Relaxed structures: Cs2MgZnAg2S4

In Cs2MgZnAg2S4, every Zn atom was replaced by Ca, Mn, Co or Cd. Each began in the structure of Cs2MgZnAg2S4, and the atoms and the lattice relaxed within its symmetry.

Cs2MgZnAg2S4 (C222), relaxed in LDA (GPAW):
{"group": "C222", "cell": {"a": 5.919, "b": 13.478, "c": 6.128}, "sites": [["Ag", "4e", 0.2473, 0.5, 0], ["Cs", "4k", 0.25, 0.25, 0.7679], ["Mg", "2c", 0, 0.5, 0.5], ["S", "8l", 0.2382, 0.1052, 0.3002], ["Zn", "2d", 0, 0, 0.5]]}

Cs2CaMgAg2S4 (C222), relaxed in PBEsol (VASP):
{"group": "C222", "cell": {"a": 6.595, "b": 14.425, "c": 5.923}, "sites": [["Ag", "4e", 0.2305, 0, 0], ["Ca", "2c", 0, 0.5, 0.5], ["Cs", "4k", 0.25, 0.25, 0.224], ["Mg", "2d", 0, 0, 0.5], ["S", "8l", 0.2256, 0.1089, 0.7082]]}

Cs2CaMgAg2S4 (C222), relaxed in r2SCAN (VASP):
{"group": "C222", "cell": {"a": 6.65, "b": 14.622, "c": 6.066}, "sites": [["Ag", "4e", 0.2328, 0, 0], ["Ca", "2c", 0, 0.5, 0.5], ["Cs", "4k", 0.25, 0.25, 0.2237], ["Mg", "2d", 0, 0, 0.5], ["S", "8l", 0.2238, 0.1061, 0.7068]]}

Cs2MgMnAg2S4 (C222), spin-polarized, relaxed in PBEsol (VASP):
{"group": "C222", "cell": {"a": 6.059, "b": 14.038, "c": 6.05}, "sites": [["Ag", "4e", 0.2475, 0.5, 0], ["Cs", "4k", 0.25, 0.25, 0.2317], ["Mg", "2d", 0, 0, 0.5], ["Mn", "2c", 0, 0.5, 0.5], ["S", "8l", 0.2426, 0.3947, 0.6991]]}

Cs2MgMnAg2S4 (C222), spin-polarized, relaxed in r2SCAN (VASP):
{"group": "C222", "cell": {"a": 6.156, "b": 14.248, "c": 6.211}, "sites": [["Ag", "4e", 0.2484, 0, 0], ["Cs", "4k", 0.25, 0.25, 0.7674], ["Mg", "2c", 0, 0.5, 0.5], ["Mn", "2d", 0, 0, 0.5], ["S", "8l", 0.2478, 0.1024, 0.3008]]}

Cs2MgCoAg2S4 (C222), spin-polarized, relaxed in PBEsol (VASP):
{"group": "C222", "cell": {"a": 5.93, "b": 13.863, "c": 6.138}, "sites": [["Ag", "4e", 0.2493, 0.5, 0], ["Co", "2d", 0, 0, 0.5], ["Cs", "4k", 0.25, 0.25, 0.7658], ["Mg", "2c", 0, 0.5, 0.5], ["S", "8l", 0.2297, 0.102, 0.3045]]}

Cs2MgCoAg2S4 (C222), spin-polarized, relaxed in r2SCAN (VASP):
{"group": "C222", "cell": {"a": 6.025, "b": 14.09, "c": 6.286}, "sites": [["Ag", "4e", 0.2498, 0, 0], ["Co", "2d", 0, 0, 0.5], ["Cs", "4k", 0.25, 0.25, 0.7644], ["Mg", "2c", 0, 0.5, 0.5], ["S", "8l", 0.2359, 0.0996, 0.3042]]}

Cs2MgCdAg2S4 (C222), relaxed in PBEsol (VASP):
{"group": "C222", "cell": {"a": 6.255, "b": 14.061, "c": 6.114}, "sites": [["Ag", "4e", 0.2421, 0, 0], ["Cd", "2c", 0, 0.5, 0.5], ["Cs", "4k", 0.25, 0.25, 0.2345], ["Mg", "2d", 0, 0, 0.5], ["S", "8l", 0.2397, 0.1079, 0.7079]]}

Cs2MgCdAg2S4 (C222), relaxed in r2SCAN (VASP):
{"group": "C222", "cell": {"a": 6.322, "b": 14.292, "c": 6.239}, "sites": [["Ag", "4e", 0.2431, 0, 0], ["Cd", "2c", 0, 0.5, 0.5], ["Cs", "4k", 0.25, 0.25, 0.234], ["Mg", "2d", 0, 0, 0.5], ["S", "8l", 0.2376, 0.1049, 0.706]]}

Cs2MgCdAg2S4 (C222), relaxed in LDA (GPAW):
{"group": "C222", "cell": {"a": 6.116, "b": 13.74, "c": 6.029}, "sites": [["Ag", "4e", 0.2435, 0, 0], ["Cd", "2c", 0, 0.5, 0.5], ["Cs", "4k", 0.25, 0.25, 0.2308], ["Mg", "2d", 0, 0, 0.5], ["S", "8l", 0.2407, 0.1103, 0.7084]]}

Cs2MgCdAg2S4 (C222), held on the lattice of Cs2MgZnAg2S4, relaxed in HSE06 (VASP):
{"group": "C222", "cell": {"a": 6.149, "b": 14.167, "c": 6.361}, "sites": [["Ag", "4e", 0.2453, 0.5, 0], ["Cd", "2d", 0, 0, 0.5], ["Cs", "4k", 0.25, 0.25, 0.7593], ["Mg", "2c", 0, 0.5, 0.5], ["S", "8l", 0.2377, 0.3952, 0.2917]]}

Cs2MgCdAg2S4 (C222), held on the lattice of Cs2MgZnAg2S4, relaxed in PBEsol (VASP):
{"group": "C222", "cell": {"a": 6.027, "b": 13.811, "c": 6.212}, "sites": [["Ag", "4e", 0.2458, 0.5, 0], ["Cd", "2d", 0, 0, 0.5], ["Cs", "4k", 0.25, 0.25, 0.7654], ["Mg", "2c", 0, 0.5, 0.5], ["S", "8l", 0.2395, 0.3903, 0.2887]]}

Cs2MgCdAg2S4 (C222), held on the lattice of Cs2MgZnAg2S4, relaxed in r2SCAN (VASP):
{"group": "C222", "cell": {"a": 6.077, "b": 14.051, "c": 6.329}, "sites": [["Ag", "4e", 0.2463, 0.5, 0], ["Cd", "2d", 0, 0, 0.5], ["Cs", "4k", 0.25, 0.25, 0.7661], ["Mg", "2c", 0, 0.5, 0.5], ["S", "8l", 0.2374, 0.3933, 0.2906]]}
